Relaxed surfaces of Ti5Si2C3 (R-3m)

Miller indices refer to the conventional cell with roughly a = 3.1 Å, c = 45.7 Å. A slab's termination, or an adsorbate's site, needn't be the most stable one. Unless it was free, the lattice is the bulk crystal's, which may come from another functional.

A (01-12) slab (12 C, 8 Si and 20 Ti atoms), relaxed in r2SCAN:
40
Lattice="3.0604 0 0 0 15.3326 0 0 0 26.8447" pbc="T T F"
Si 0 4.346 7.64
Ti 1.53 2.262 8.161
Ti 1.53 6.258 8.618
C 0 1.003 8.704
C 0 7.419 9.423
Ti 1.53 15.041 9.557
Si 1.53 4.08 10.049
C 0 13.633 10.152
Ti 1.53 8.417 10.478
Ti 0 1.947 10.658
Ti 1.53 12.478 10.916
Ti 0 6.033 11.128
C 1.53 0.734 11.387
Si 0 10.342 11.533
C 1.53 7.093 12.111
Ti 0 14.717 12.132
Si 0 3.789 12.539
C 1.53 13.333 12.823
Ti 0 8.121 13.131
Ti 1.53 1.676 13.27
Ti 0 12.129 13.575
Ti 1.53 5.684 13.713
C 0 0.473 14.022
Si 1.53 10.017 14.306
C 0 6.713 14.734
Ti 1.53 14.421 14.713
Si 1.53 3.463 15.311
C 0 13.071 15.458
Ti 1.53 7.773 15.716
Ti 0 1.328 15.929
Ti 1.53 11.858 16.186
Ti 0 5.389 16.367
C 1.53 0.173 16.693
Si 0 9.726 16.795
Ti 0 14.097 17.288
C 1.53 6.387 17.422
C 1.53 12.803 18.141
Ti 0 7.548 18.226
Ti 0 11.544 18.684
Si 1.53 9.459 19.205

A (01-15) slab (12 C, 8 Si and 20 Ti atoms), relaxed in r2SCAN with the first 19 atoms held:
40
Lattice="3.0604 0 0 1.5302 15.8581 0 0 0 26.0961" pbc="T T F"
Ti 3.06 9.375 10.825
Si 1.53 0.554 11.027
C 3.06 3.869 11.068
Si 1.53 7.183 11.11
Ti 1.53 14.22 11.311
C 3.06 12.906 11.85
Ti 1.53 4.741 12.241
Ti 1.53 11.429 12.341
Ti 3.06 2.258 12.441
C 3.06 9.951 12.832
Ti 1.53 8.637 13.371
C 1.53 3.13 13.614
Si 1.53 15.674 13.572
Si 3.06 6.445 13.655
Ti 3.06 13.482 13.856
C 1.53 12.168 14.395
Ti 3.06 4.002 14.786
Ti 3.06 10.69 14.886
Ti 1.53 1.52 14.986
Ti 3.06 3.628 7.592
Si 3.06 1.197 8.515
C 1.53 4.629 8.46
Ti 3.06 14.894 8.857
C 1.53 13.583 9.232
Ti 3.06 5.453 9.697
Ti 1.53 2.964 9.933
Ti 3.06 12.152 9.884
C 1.53 10.66 10.246
C 1.53 9.237 15.387
Ti 3.06 7.913 15.896
Si 3.06 14.973 16.02
C 3.06 2.369 16.195
Si 1.53 5.721 16.182
Ti 1.53 12.718 16.393
C 3.06 11.46 16.993
Ti 1.53 3.315 17.211
Ti 1.53 9.97 17.353
C 3.06 8.548 17.984
Ti 1.53 7.224 18.325
Si 3.06 5.07 18.469

A (10-11) slab (12 C, 8 Si and 20 Ti atoms), relaxed in r2SCAN with the first 18 atoms held:
40
Lattice="3.0604 0 0 -1.5302 15.256 0 0 0 27.4422" pbc="T T F"
Ti 1.53 8.918 11.39
Si 1.53 4.566 11.643
Ti 1.53 0.153 11.898
Si 0 10.997 12.154
Ti 0 6.645 12.407
Ti 0 2.595 12.642
C 1.53 14.18 12.855
C 1.53 7.858 13.221
C 1.53 1.536 13.588
Ti 0 13.121 13.801
Ti 0 9.072 14.036
Si 0 4.72 14.288
Ti 0 0.307 14.544
Si 1.53 11.15 14.8
Ti 1.53 6.798 15.053
Ti 1.53 2.749 15.288
C 0 14.334 15.501
C 0 8.012 15.867
Ti -0.001 2.298 7.573
C 1.529 1.206 8.232
Si 0 4.477 8.975
Ti 0 0.041 9.348
Ti 1.53 6.492 9.861
Ti 1.53 2.476 10.036
C 0 14.012 10.156
C 0 7.749 10.505
C 0 1.368 10.95
Ti 1.53 12.998 11.12
C 0 1.688 16.247
Ti 1.531 13.269 16.426
Ti 1.53 9.213 16.654
Si 1.53 4.869 16.839
Ti 1.53 0.444 17.098
Si 0 11.301 17.426
Ti 0 6.952 17.663
C 1.53 14.565 18.178
C 1.53 8.094 18.569
Ti 0 13.433 18.94
Ti -0.001 9.362 19.17
Si 1.53 11.438 19.784

A (01-18) slab (15 C, 10 Si and 25 Ti atoms), relaxed in r2SCAN:
50
Lattice="3.0604 0 0 0 16.7904 0 0 0 26.8992" pbc="T T F"
Ti 0 16.393 7.44
Si 0 13.95 8.096
Ti 1.53 11.803 8.163
C 0 10.455 8.34
C 1.53 0.425 8.447
Ti 1.53 8.955 8.757
C 0 7.425 8.867
Si 0 3.755 9.318
Ti 1.53 6.101 9.269
Ti 0 1.166 9.743
Ti 1.53 15.465 9.773
Ti 0 10.772 10.5
Si 1.53 12.969 10.531
C 1.53 9.389 10.807
C 0 16.239 11.016
Ti 0 7.887 11.089
Si 1.53 2.807 11.347
C 1.53 6.357 11.314
Ti 0 5.007 11.664
Ti 0 14.456 12.18
Ti 1.53 0.178 12.274
Ti 1.53 9.696 12.905
Si 0 11.889 12.917
C 0 8.294 13.197
Ti 1.53 6.75 13.45
C 1.53 15.145 13.45
C 0 5.206 13.702
Si 0 1.611 13.982
Ti 1.53 3.804 13.994
Ti 1.53 13.322 14.625
Ti 0 15.835 14.719
Ti 0 8.493 15.235
C 1.53 7.143 15.585
Si 1.53 10.693 15.553
Ti 0 5.613 15.81
C 0 14.051 15.883
C 1.53 4.111 16.092
Si 1.53 0.531 16.368
Ti 0 2.728 16.399
Ti 1.53 14.825 17.127
Ti 0 12.334 17.157
Ti 1.53 7.399 17.63
Si 0 9.744 17.581
C 0 6.075 18.032
Ti 1.53 4.545 18.142
C 1.53 13.074 18.452
C 0 3.044 18.559
Ti 1.53 1.697 18.736
Si 0 16.341 18.803
Ti 0 13.897 19.459
